Relaxed structures from a DFT study of a Si dangling bond (backed by three O) near the interface of SiO2 on the polar faces of 4H-SiC

They can include metastable forms and reference structures, such as a clean host or a free molecule. Learned potentials proposed many of the starting structures, and made any amorphous part.

A reaction's end (C91FH8O63Si120, net moment 1 μB), relaxed in r2SCAN:
283
Lattice="11.0972 0 0 -0.4268 11.089 0 -0.8096 0.6209 25.9901" pbc="T T T"
C 4.06 4.634 0.5
C 4.931 1.633 0.64
C 3.169 7.624 0.62
C 7.959 1.04 0.729
C 0.97 5.3 0.72
C 6.158 6.862 0.694
C 8.275 9.026 0.695
C 2.316 10.559 0.749
C 10.849 0.111 0.755
C 1.885 2.381 0.751
C 10.012 3.051 0.777
C 7.032 3.889 0.77
C 9.181 6.066 0.81
C 0.182 8.288 0.795
C 5.302 9.815 0.775
Si 3.625 2.897 1.227
Si 2.752 5.852 1.163
Si 6.595 2.174 1.341
Si 5.737 5.129 1.288
Si 7.852 7.32 1.346
Si 4.876 8.084 1.325
Si 1.894 8.817 1.335
Si 7.032 10.32 1.262
Si 1.458 0.66 1.371
Si 0.604 3.578 1.375
Si 8.736 4.316 1.384
Si -0.227 6.584 1.428
Si 9.982 9.498 1.369
Si 4.032 11.042 1.354
Si 9.632 1.364 1.486
C 2.749 5.842 3.119
C 6.593 2.15 3.228
C 3.619 2.897 3.156
C 5.728 5.111 3.189
C 7.875 7.319 3.229
C 4.877 8.071 3.21
C 1.904 8.805 3.224
C 7.033 10.311 3.184
C 4.034 11.035 3.234
C 1.467 0.668 3.252
C 9.601 1.387 3.322
C 0.618 3.608 3.254
C 8.735 4.355 3.257
C -0.222 6.571 3.282
C 9.999 9.52 3.251
Si 3.184 1.178 3.849
Si 5.309 3.386 3.836
Si 2.34 4.125 3.814
Si 7.437 5.593 3.849
Si 4.448 6.34 3.817
Si 1.496 7.071 3.845
Si 6.59 8.57 3.83
Si 6.17 0.428 3.854
Si 0.209 1.895 3.913
Si 8.297 2.631 3.884
Si 10.444 4.843 3.885
Si 9.581 7.804 3.882
Si 3.606 9.306 3.858
Si 0.618 10.026 3.873
Si 8.725 10.75 3.891
C 6.169 0.417 5.748
C 5.312 3.38 5.738
C 2.343 4.125 5.728
C 7.442 5.596 5.741
C 4.453 6.343 5.723
C 1.493 7.073 5.742
C 6.59 8.565 5.731
C 3.184 1.173 5.754
C 0.2 1.897 5.789
C 8.296 2.631 5.765
C 10.443 4.849 5.765
C 9.584 7.807 5.766
C 3.607 9.304 5.754
C 0.621 10.03 5.769
C 8.724 10.755 5.773
Si 1.481 0.669 6.399
Si 9.579 1.396 6.383
Si 6.585 2.138 6.374
Si 3.612 2.893 6.382
Si 0.639 3.629 6.377
Si 8.727 4.361 6.37
Si 5.729 5.111 6.357
Si 2.762 5.844 6.378
Si -0.217 6.578 6.368
Si 7.864 7.327 6.36
Si 4.884 8.067 6.367
Si 1.907 8.798 6.386
Si 10.01 9.532 6.395
Si 7.015 10.278 6.391
Si 4.036 11.026 6.386
C 8.731 4.36 8.248
C 5.727 5.114 8.242
C -0.213 6.584 8.246
C 7.862 7.334 8.237
C 1.479 0.672 8.29
C 9.577 1.394 8.256
C 6.581 2.129 8.258
C 3.613 2.888 8.283
C 0.644 3.63 8.257
C 2.759 5.844 8.278
C 4.886 8.066 8.264
C 1.907 8.799 8.277
C 10.011 9.538 8.28
C 7.014 10.282 8.284
C 4.035 11.023 8.284
Si 6.993 3.861 8.839
Si 9.162 6.117 8.829
Si 7.874 0.92 8.915
Si 4.883 1.654 8.938
Si 1.91 2.403 8.924
Si 10.039 3.109 8.851
Si 4.034 4.611 8.918
Si 1.053 5.349 8.911
Si 6.164 6.834 8.889
Si 3.189 7.568 8.917
Si 0.198 8.303 8.902
Si 8.296 9.048 8.904
Si 5.309 9.786 8.921
Si 2.332 10.525 8.916
Si -0.664 11.269 8.909
C 10.051 3.099 10.714
C 6.985 3.852 10.691
C 9.162 6.123 10.679
C 7.878 0.925 10.827
C 1.907 2.412 10.832
C 4.038 4.613 10.827
C 1.051 5.346 10.822
C 6.166 6.833 10.788
C 3.193 7.571 10.824
C 0.193 8.299 10.793
C 8.295 9.048 10.8
C 5.309 9.787 10.828
C 2.327 10.527 10.805
C -0.668 11.277 10.801
C 4.88 1.654 10.869
Si 8.732 4.358 11.109
Si 1.472 0.678 11.415
Si 5.771 5.096 11.395
Si -0.258 6.564 11.403
Si 7.882 7.303 11.395
Si 1.896 8.802 11.424
Si 10.013 9.546 11.402
Si 7.02 10.283 11.446
Si 9.587 1.429 11.457
Si 6.606 2.167 11.454
Si 3.601 2.904 11.504
Si 0.604 3.625 11.461
Si 2.764 5.847 11.46
Si 4.902 8.063 11.469
Si 4.021 11.001 11.483
C 8.739 4.342 12.834
C 1.477 0.68 13.273
C 5.815 5.083 13.277
C -0.285 6.537 13.307
C 7.9 7.274 13.294
C 1.877 8.8 13.299
C 10.016 9.562 13.273
C 7.02 10.283 13.337
C 9.584 1.456 13.437
C 6.62 2.179 13.388
C 0.564 3.629 13.416
C 2.782 5.862 13.368
C 4.919 8.058 13.414
C 4.019 10.983 13.406
C 3.583 2.924 13.47
Si 7.636 5.442 13.809
Si 8.355 2.882 13.891
Si 10.195 4.796 13.862
Si 4.553 6.301 13.931
Si 1.42 7.077 13.907
Si 9.596 7.819 13.858
Si 0.618 10.048 13.895
Si 8.729 10.782 13.939
Si 6.168 0.432 13.971
Si 3.164 1.15 13.97
Si 0.226 1.877 14.001
Si 5.349 3.414 13.968
Si 6.662 8.531 13.975
Si 3.555 9.219 14.039
Si 2.244 4.199 14.053
C 8.719 4.41 15.159
H 1.26 7.152 15.354
O 9.54 7.953 15.489
O 0.671 10.216 15.542
O 6.052 0.446 15.588
O 2.96 1.03 15.603
O 5.519 3.623 15.602
O 4.791 6.163 15.563
O 6.992 8.57 15.61
O 8.736 10.529 15.573
O 0.431 1.664 15.664
O 1.983 4.486 15.67
O 3.32 8.944 15.655
Si 8.491 9.017 16.142
Si 1.534 0.548 16.231
H 8.7 4.451 16.245
Si 5.176 4.908 16.524
H 10.398 1.75 17.094
Si 2.396 5.131 17.11
O 2.455 6.746 17.104
Si 3.083 8.247 17.118
Si 6.225 0.754 17.15
O 7.444 1.802 17.314
O 3.873 4.546 17.407
O 6.263 5.283 17.662
O 8.773 8.969 17.708
O 4.888 1.453 17.762
O 4.551 8.202 17.775
O 1.228 11.505 17.832
O 6.104 10.413 17.861
O 10.012 1.53 17.955
O 2.087 9.101 18.069
O 1.496 4.584 18.339
Si 8.604 2.157 18.384
O 8.724 3.781 18.52
Si 5.592 9.074 18.63
O 8.96 6.486 18.699
Si 8.401 7.995 18.939
Si 1.481 10.323 18.943
O 6.79 8.069 19.034
Si 4.545 2.212 19.157
Si 5.914 5.014 19.245
O 2.984 2.6 19.283
O 5.476 3.488 19.428
Si 8.717 5.084 19.485
Si 1.874 3.702 19.662
O 0.065 10.022 19.651
O 8.15 1.457 19.774
F 4.79 5.982 19.764
O 4.878 9.578 19.974
O 7.235 5.236 20.133
O 0.516 2.994 20.198
O 2.511 10.665 20.168
O 4.959 1.173 20.314
O 9.052 8.589 20.28
O 9.803 4.873 20.651
Si 4.061 10.764 20.677
Si 10.093 9.698 20.818
O 2.422 4.637 20.894
Si 8.661 1.168 21.275
Si -0.521 3.6 21.302
O 9.25 10.991 21.306
H 3.439 7.882 21.506
O 9.509 2.479 21.728
O 1.029 6.688 21.752
O -0.228 9.034 22.077
O 7.344 0.929 22.207
Si 1.642 5.245 22.183
O 4.519 10.66 22.229
O 0.401 4.213 22.508
Si 0.189 7.641 22.756
Si 5.62 11.521 23.068
O 9.955 6.808 23.203
O 2.522 5.516 23.515
O 5.217 1.571 23.828
O 1.141 7.916 24.043
O 8.829 4.463 24.094
O 4.105 3.702 24.218
O 9.764 2.035 24.312
O 5.078 5.991 24.306
O 3.938 8.187 24.271
O 6.678 8.248 24.273
O 2.384 10.116 24.326
O 8.708 10.377 24.327
O 6.161 10.655 24.308
O -0.002 11.24 24.325
O 2.619 1.585 24.36
Si 9.585 5.881 24.468
Si 3.677 5.178 24.604
Si 4.072 2.207 24.745
Si 5.322 7.513 24.816
Si 2.44 8.562 24.76
Si 7.316 9.671 24.832
Si 1.497 11.32 24.897
Si 9.631 11.628 24.881
Si 8.796 3.125 25.04
O 7.444 2.143 25.32
O -0.098 5.667 25.279
O 8.542 6.764 25.351
H 0.994 3.014 25.646
H 6.254 4.498 25.666
H -0.648 8.862 25.689
H 4.46 10.446 25.673

A reaction's end (C91FH8O63Si120, net moment 1 μB), relaxed in HSE06:
283
Lattice="11.0972 0 0 -0.4268 11.089 0 -0.8096 0.6209 25.9901" pbc="T T T"
C 4.056 4.635 0.515
C 3.166 7.626 0.639
C 7.963 1.05 0.744
C 4.934 1.635 0.659
C 0.968 5.302 0.733
C 6.154 6.866 0.711
C 8.273 9.037 0.716
C 10.85 0.117 0.781
C 1.886 2.383 0.773
C 10.013 3.054 0.803
C 7.031 3.892 0.791
C 9.183 6.07 0.815
C 0.181 8.293 0.817
C 5.304 9.82 0.792
C 2.317 10.562 0.773
Si 3.627 2.9 1.244
Si 2.75 5.853 1.181
Si 5.734 5.133 1.3
Si 4.876 8.087 1.339
Si 7.033 10.33 1.283
Si 1.459 0.664 1.393
Si 6.596 2.178 1.362
Si 0.606 3.581 1.397
Si 8.735 4.322 1.401
Si -0.228 6.587 1.446
Si 7.851 7.324 1.356
Si 1.894 8.82 1.355
Si 9.98 9.503 1.389
Si 4.034 11.045 1.372
Si 9.632 1.368 1.51
C 2.749 5.845 3.132
C 6.593 2.153 3.246
C 3.619 2.9 3.17
C 5.726 5.114 3.201
C 7.874 7.321 3.239
C 4.876 8.075 3.223
C 1.904 8.807 3.241
C 7.032 10.315 3.2
C 4.034 11.038 3.249
C 1.467 0.67 3.271
C 9.601 1.39 3.343
C 0.618 3.611 3.273
C 8.734 4.359 3.272
C -0.223 6.573 3.298
C 9.998 9.523 3.269
Si 5.308 3.39 3.847
Si 2.341 4.127 3.827
Si 4.446 6.343 3.827
Si 6.59 8.573 3.838
Si 6.169 0.431 3.867
Si 3.184 1.181 3.862
Si 0.21 1.897 3.928
Si 8.296 2.635 3.896
Si 10.443 4.846 3.898
Si 7.435 5.597 3.858
Si 1.496 7.073 3.856
Si 9.579 7.806 3.893
Si 3.605 9.309 3.87
Si 0.617 10.027 3.886
Si 8.724 10.752 3.905
C 5.311 3.382 5.746
C 2.342 4.127 5.736
C 7.44 5.597 5.748
C 4.451 6.345 5.73
C 6.588 8.567 5.737
C 6.168 0.418 5.757
C 3.182 1.175 5.763
C 0.199 1.899 5.8
C 8.295 2.634 5.774
C 10.441 4.851 5.774
C 1.492 7.075 5.75
C 9.583 7.809 5.774
C 3.605 9.306 5.763
C 0.62 10.031 5.779
C 8.722 10.756 5.784
Si 1.48 0.67 6.405
Si 9.577 1.397 6.387
Si 6.583 2.139 6.378
Si 3.611 2.894 6.388
Si 0.639 3.63 6.382
Si 8.726 4.363 6.374
Si 5.727 5.113 6.36
Si 2.761 5.846 6.383
Si -0.217 6.58 6.372
Si 7.862 7.33 6.362
Si 4.883 8.069 6.37
Si 1.906 8.8 6.391
Si 10.009 9.533 6.401
Si 7.013 10.279 6.397
Si 4.035 11.028 6.391
C 5.724 5.115 8.242
C -0.213 6.585 8.247
C 7.86 7.336 8.237
C 1.477 0.673 8.294
C 9.575 1.393 8.258
C 6.579 2.129 8.259
C 3.611 2.888 8.285
C 0.643 3.631 8.259
C 8.729 4.36 8.25
C 2.757 5.844 8.28
C 4.884 8.067 8.264
C 1.905 8.8 8.28
C 10.009 9.538 8.284
C 7.012 10.283 8.287
C 4.032 11.024 8.287
Si 10.039 3.108 8.848
Si 6.989 3.861 8.833
Si 9.161 6.118 8.823
Si 7.872 0.921 8.915
Si 4.88 1.655 8.939
Si 1.908 2.404 8.924
Si 4.031 4.611 8.916
Si 1.05 5.349 8.91
Si 6.162 6.834 8.886
Si 3.186 7.569 8.914
Si 0.196 8.304 8.901
Si 8.294 9.049 8.902
Si 5.306 9.787 8.92
Si 2.33 10.526 8.915
Si -0.666 11.269 8.908
C 10.05 3.095 10.708
C 6.98 3.85 10.682
C 9.16 6.123 10.67
C 7.875 0.925 10.823
C 1.904 2.412 10.828
C 4.035 4.612 10.82
C 1.048 5.345 10.818
C 6.163 6.833 10.781
C 3.189 7.57 10.818
C 0.191 8.298 10.79
C 8.292 9.048 10.795
C 5.306 9.787 10.822
C 2.325 10.527 10.802
C -0.671 11.276 10.799
C 4.877 1.653 10.865
Si 8.73 4.356 11.088
Si 1.469 0.678 11.406
Si 6.603 2.167 11.446
Si 5.769 5.095 11.383
Si 2.761 5.846 11.449
Si -0.261 6.564 11.396
Si 7.879 7.301 11.384
Si 1.894 8.802 11.416
Si 10.01 9.544 11.394
Si 7.017 10.283 11.436
Si 9.584 1.428 11.452
Si 3.597 2.904 11.496
Si 0.601 3.624 11.456
Si 4.897 8.063 11.458
Si 4.019 11.001 11.477
C 8.736 4.339 12.811
C 1.472 0.679 13.263
C 5.814 5.082 13.261
C -0.29 6.533 13.297
C 7.897 7.27 13.278
C 1.875 8.798 13.291
C 10.012 9.559 13.264
C 7.016 10.281 13.323
C 9.578 1.453 13.428
C 6.617 2.179 13.376
C 0.56 3.628 13.409
C 2.78 5.861 13.352
C 4.914 8.057 13.396
C 4.016 10.983 13.399
C 3.577 2.923 13.456
Si 10.189 4.793 13.841
Si 7.634 5.437 13.785
Si 9.59 7.815 13.845
Si 8.352 2.883 13.869
Si 4.552 6.3 13.911
Si 1.418 7.073 13.89
Si 6.657 8.526 13.948
Si 0.614 10.047 13.881
Si 8.724 10.775 13.927
Si 6.166 0.432 13.959
Si 3.157 1.149 13.958
Si 0.22 1.874 13.991
Si 5.343 3.415 13.95
Si 2.244 4.199 14.037
Si 3.553 9.218 14.028
C 8.714 4.407 15.127
H 1.261 7.144 15.338
O 4.793 6.166 15.539
O 9.526 7.945 15.477
O 0.668 10.214 15.526
O 6.061 0.45 15.576
O 2.947 1.031 15.588
O 5.499 3.625 15.581
O 6.974 8.558 15.58
O 3.331 8.948 15.648
O 8.722 10.509 15.558
O 0.422 1.657 15.651
O 1.998 4.491 15.655
Si 8.465 8.999 16.118
Si 1.525 0.544 16.214
H 8.695 4.448 16.212
Si 5.186 4.917 16.502
Si 6.219 0.75 17.139
H 10.388 1.766 17.082
Si 2.403 5.149 17.087
O 2.447 6.763 17.081
Si 3.085 8.255 17.107
O 7.438 1.786 17.325
O 3.884 4.588 17.399
O 6.29 5.271 17.622
O 8.69 8.938 17.692
O 4.877 1.429 17.754
O 4.549 8.19 17.783
O 6.094 10.403 17.844
O 1.217 11.492 17.815
O 10.006 1.546 17.941
O 2.102 9.108 18.068
O 1.507 4.611 18.319
Si 8.599 2.16 18.384
O 8.71 3.782 18.507
Si 5.566 9.095 18.632
O 8.918 6.485 18.712
Si 8.371 7.99 18.949
Si 1.474 10.323 18.936
Si 4.538 2.216 19.134
O 6.753 8.096 19.137
Si 5.858 5.034 19.221
O 2.983 2.625 19.251
O 5.496 3.468 19.379
Si 8.679 5.072 19.485
Si 1.883 3.73 19.641
O 0.062 10.009 19.644
O 8.171 1.463 19.779
O 4.837 9.603 19.959
O 7.199 5.226 20.123
O 0.525 3.027 20.172
O 2.488 10.675 20.171
O 4.926 1.191 20.308
O 9.048 8.594 20.266
O 9.77 4.857 20.646
Si 4.035 10.788 20.68
Si -1.002 9.69 20.816
O 2.441 4.665 20.868
H 5.995 7.543 20.971
Si 8.676 1.168 21.279
Si -0.513 3.607 21.285
O 9.249 10.978 21.304
O 9.55 2.462 21.728
F 5.498 7.216 21.68
O 1.058 6.702 21.762
O -0.235 9.014 22.07
O 7.353 0.938 22.204
Si 1.666 5.253 22.172
O 4.522 10.685 22.219
O 0.42 4.224 22.476
Si 0.202 7.635 22.766
Si 5.627 11.533 23.067
O 9.979 6.792 23.223
O 2.535 5.498 23.513
O 5.225 1.573 23.841
O 8.837 4.463 24.127
O 1.149 7.922 24.051
O 4.112 3.7 24.242
O 9.756 2.035 24.338
O 5.077 5.988 24.348
O 3.934 8.187 24.292
O 6.684 8.253 24.317
O 6.169 10.657 24.298
O 2.629 1.581 24.384
O 2.378 10.118 24.352
O 8.712 10.383 24.361
O -0.001 11.254 24.354
Si 9.595 5.879 24.492
Si 3.679 5.176 24.618
Si 4.081 2.205 24.763
Si 5.32 7.516 24.827
Si 2.441 8.564 24.78
Si 7.314 9.681 24.854
Si 1.499 11.324 24.922
Si 9.632 11.633 24.91
Si 8.798 3.125 25.07
O -0.095 5.669 25.312
O 7.447 2.147 25.358
O 8.559 6.764 25.374
H 0.994 3.012 25.67
H 6.252 4.501 25.687
H -0.649 8.869 25.713
H 4.466 10.452 25.69

A reaction's end (C91FH8O63Si120, net moment 1 μB), relaxed in HSE06:
283
Lattice="11.0972 0 0 -0.4268 11.089 0 -0.8096 0.6209 25.9901" pbc="T T T"
C 4.054 4.637 0.512
C 3.162 7.628 0.636
C 7.959 1.051 0.744
C 4.931 1.637 0.659
C 0.965 5.304 0.734
C 6.15 6.867 0.712
C 8.268 9.035 0.712
C 10.846 0.118 0.78
C 1.882 2.385 0.772
C 10.009 3.056 0.804
C 7.028 3.894 0.789
C 9.18 6.072 0.816
C 0.177 8.294 0.815
C 5.301 9.821 0.792
C 2.313 10.565 0.771
Si 3.623 2.902 1.243
Si 2.747 5.855 1.18
Si 5.731 5.133 1.302
Si 4.871 8.089 1.34
Si 7.029 10.331 1.283
Si 1.455 0.666 1.392
Si 6.593 2.18 1.362
Si 0.602 3.583 1.398
Si 8.733 4.324 1.403
Si -0.231 6.588 1.446
Si 7.848 7.325 1.357
Si 1.89 8.822 1.352
Si 9.976 9.504 1.387
Si 4.03 11.047 1.371
Si 9.629 1.369 1.511
C 2.746 5.846 3.132
C 6.591 2.156 3.246
C 3.617 2.903 3.169
C 5.724 5.115 3.201
C 7.872 7.323 3.239
C 4.874 8.076 3.223
C 1.901 8.808 3.238
C 7.031 10.318 3.2
C 4.032 11.04 3.247
C 1.464 0.673 3.268
C 9.598 1.393 3.344
C 0.615 3.613 3.273
C 8.731 4.361 3.273
C -0.226 6.575 3.298
C 9.994 9.525 3.267
Si 5.306 3.392 3.848
Si 2.336 4.129 3.828
Si 4.445 6.344 3.828
Si 6.589 8.575 3.839
Si 6.167 0.435 3.867
Si 3.182 1.183 3.859
Si 0.207 1.9 3.929
Si 8.294 2.638 3.899
Si 10.441 4.848 3.901
Si 7.433 5.599 3.861
Si 1.492 7.075 3.856
Si 9.577 7.807 3.893
Si 3.603 9.311 3.868
Si 0.615 10.03 3.882
Si 8.723 10.756 3.907
C 5.31 3.385 5.746
C 2.337 4.128 5.739
C 4.451 6.345 5.731
C 1.488 7.076 5.749
C 6.589 8.569 5.738
C 6.167 0.425 5.757
C 3.182 1.177 5.757
C 0.198 1.901 5.801
C 8.294 2.638 5.779
C 10.438 4.853 5.778
C 7.439 5.6 5.751
C 9.581 7.811 5.772
C 3.604 9.309 5.759
C 0.619 10.033 5.772
C 8.723 10.763 5.786
Si 1.481 0.671 6.398
Si 9.578 1.405 6.396
Si 6.583 2.147 6.384
Si 3.61 2.895 6.383
Si 0.632 3.631 6.391
Si 8.724 4.366 6.382
Si 5.728 5.113 6.365
Si 2.758 5.848 6.38
Si -0.223 6.582 6.376
Si 7.864 7.33 6.367
Si 4.881 8.072 6.366
Si 1.904 8.802 6.386
Si 10.01 9.536 6.395
Si 7.012 10.284 6.393
Si 4.035 11.032 6.388
C 7.864 7.336 8.244
C 1.481 0.672 8.282
C 9.578 1.407 8.272
C 6.582 2.141 8.269
C 3.613 2.887 8.277
C 0.633 3.63 8.273
C 8.726 4.365 8.259
C 5.727 5.113 8.251
C 2.754 5.847 8.271
C -0.222 6.584 8.253
C 4.882 8.072 8.255
C 1.903 8.801 8.274
C 10.014 9.541 8.274
C 7.011 10.29 8.277
C 4.035 11.03 8.282
Si 7.872 0.926 8.914
Si 4.885 1.66 8.941
Si 1.911 2.401 8.914
Si 10.021 3.128 8.886
Si 7.003 3.868 8.863
Si 4.025 4.611 8.903
Si 1.049 5.353 8.908
Si 9.157 6.107 8.851
Si 6.158 6.841 8.877
Si 3.186 7.571 8.905
Si 0.195 8.301 8.899
Si 8.297 9.06 8.886
Si 5.307 9.791 8.912
Si 2.333 10.526 8.908
Si -0.66 11.271 8.897
C 6.995 3.864 10.728
C 9.151 6.114 10.713
C 7.879 0.931 10.815
C 1.916 2.403 10.808
C 10.022 3.127 10.77
C 4.02 4.611 10.797
C 1.048 5.346 10.809
C 6.155 6.845 10.762
C 3.189 7.572 10.806
C 0.191 8.288 10.79
C 8.297 9.07 10.767
C 5.308 9.793 10.812
C 2.333 10.524 10.792
C -0.657 11.274 10.779
C 4.89 1.658 10.872
Si 8.709 4.382 11.26
Si 7.871 7.338 11.349
Si 1.48 0.673 11.394
Si 9.595 1.412 11.436
Si 0.624 3.616 11.435
Si 5.739 5.108 11.355
Si 2.756 5.849 11.436
Si -0.258 6.552 11.413
Si 4.894 8.071 11.447
Si 1.896 8.8 11.408
Si 10.016 9.544 11.378
Si 7.018 10.293 11.422
Si 6.62 2.169 11.467
Si 3.604 2.905 11.49
Si 4.025 11.003 11.473
C 8.678 4.405 13.051
C 1.491 0.668 13.248
C 5.747 5.11 13.205
C 7.875 7.348 13.208
C 10.023 9.54 13.245
C 0.619 3.596 13.34
C 2.765 5.867 13.337
C -0.283 6.505 13.326
C 1.879 8.795 13.277
C 7.016 10.303 13.307
C 9.616 1.406 13.363
C 6.655 2.18 13.409
C 4.906 8.07 13.384
C 4.024 10.984 13.393
C 3.604 2.923 13.454
Si 7.463 5.614 13.77
Si 9.582 7.801 13.823
Si 3.169 1.147 13.949
Si 8.445 2.787 13.937
Si 5.372 3.433 13.94
Si 10.299 4.718 13.896
Si 4.514 6.317 13.892
Si 1.418 7.078 13.892
Si 6.645 8.566 13.928
Si 0.622 10.04 13.865
Si 8.739 10.756 13.897
Si 6.17 0.437 13.964
Si 0.24 1.861 13.967
Si 2.263 4.193 14.015
Si 3.549 9.222 14.022
C 9.44 3.736 15.296
H 7.538 5.578 15.252
H 1.279 7.162 15.34
O 4.756 6.171 15.519
O 9.504 7.923 15.451
O 0.675 10.199 15.509
O 8.741 10.506 15.53
O 6.06 0.432 15.58
O 2.959 1.019 15.578
O 0.436 1.636 15.626
O 5.57 3.664 15.563
O 1.966 4.493 15.625
O 6.973 8.581 15.557
O 3.317 8.937 15.636
Si 8.47 8.999 16.099
Si 1.535 0.529 16.198
H 9.423 3.824 16.373
Si 5.181 4.935 16.484
Si 6.207 0.744 17.142
H 10.367 1.729 17.071
Si 2.397 5.126 17.066
O 2.451 6.74 17.076
Si 3.073 8.241 17.098
O 7.432 1.775 17.329
O 3.872 4.535 17.34
O 4.871 1.461 17.729
O 6.232 5.312 17.652
O 8.741 8.937 17.664
O 4.531 8.205 17.771
O 1.222 11.481 17.799
O 10.002 1.535 17.943
O 6.063 10.41 17.868
O 2.07 9.085 18.049
O 1.508 4.585 18.305
Si 8.593 2.144 18.387
O 8.696 3.769 18.516
Si 5.569 9.068 18.637
O 8.936 6.474 18.7
Si 8.384 7.987 18.916
Si 1.475 10.312 18.921
O 6.777 8.075 19.031
Si 4.529 2.212 19.125
Si 5.885 5.016 19.226
O 2.971 2.602 19.264
O 5.452 3.49 19.394
Si 8.686 5.072 19.48
Si 1.87 3.713 19.637
O 0.068 10.022 19.648
O 8.163 1.451 19.782
F 4.764 5.973 19.762
O 4.861 9.558 19.988
O 7.204 5.226 20.118
O 2.51 10.658 20.139
O 0.507 3.016 20.166
O 9.052 8.592 20.239
O 4.951 1.167 20.27
O 9.765 4.851 20.65
Si 4.054 10.767 20.659
Si 10.091 9.685 20.805
O 2.416 4.641 20.872
Si 8.67 1.155 21.281
Si -0.523 3.596 21.286
O 9.242 10.968 21.306
O 9.539 2.452 21.73
O 1.049 6.688 21.763
O -0.242 9.006 22.061
O 7.346 0.934 22.207
Si 1.649 5.236 22.172
O 4.511 10.691 22.212
O 0.404 4.21 22.482
Si 0.195 7.631 22.761
Si 5.618 11.529 23.064
O 9.972 6.792 23.224
O 2.527 5.484 23.51
O 5.22 1.57 23.842
O 1.147 7.922 24.044
O 8.829 4.465 24.129
O 4.124 3.703 24.245
O 9.752 2.037 24.339
O 5.067 6.001 24.324
O 3.931 8.194 24.287
O 6.672 8.251 24.305
O 6.158 10.652 24.295
O 2.625 1.588 24.385
O 2.373 10.122 24.351
O 8.705 10.385 24.359
O -0.006 11.257 24.354
Si 9.589 5.88 24.493
Si 3.674 5.176 24.614
Si 4.079 2.207 24.764
Si 5.311 7.521 24.835
Si 2.435 8.568 24.776
Si 7.308 9.68 24.848
Si 1.494 11.329 24.92
Si 9.627 11.635 24.908
Si 8.793 3.126 25.071
O -0.101 5.672 25.313
O 7.443 2.147 25.359
O 8.551 6.766 25.375
H 0.99 3.016 25.669
H 6.25 4.503 25.686
H -0.653 8.869 25.711
H 4.464 10.452 25.69
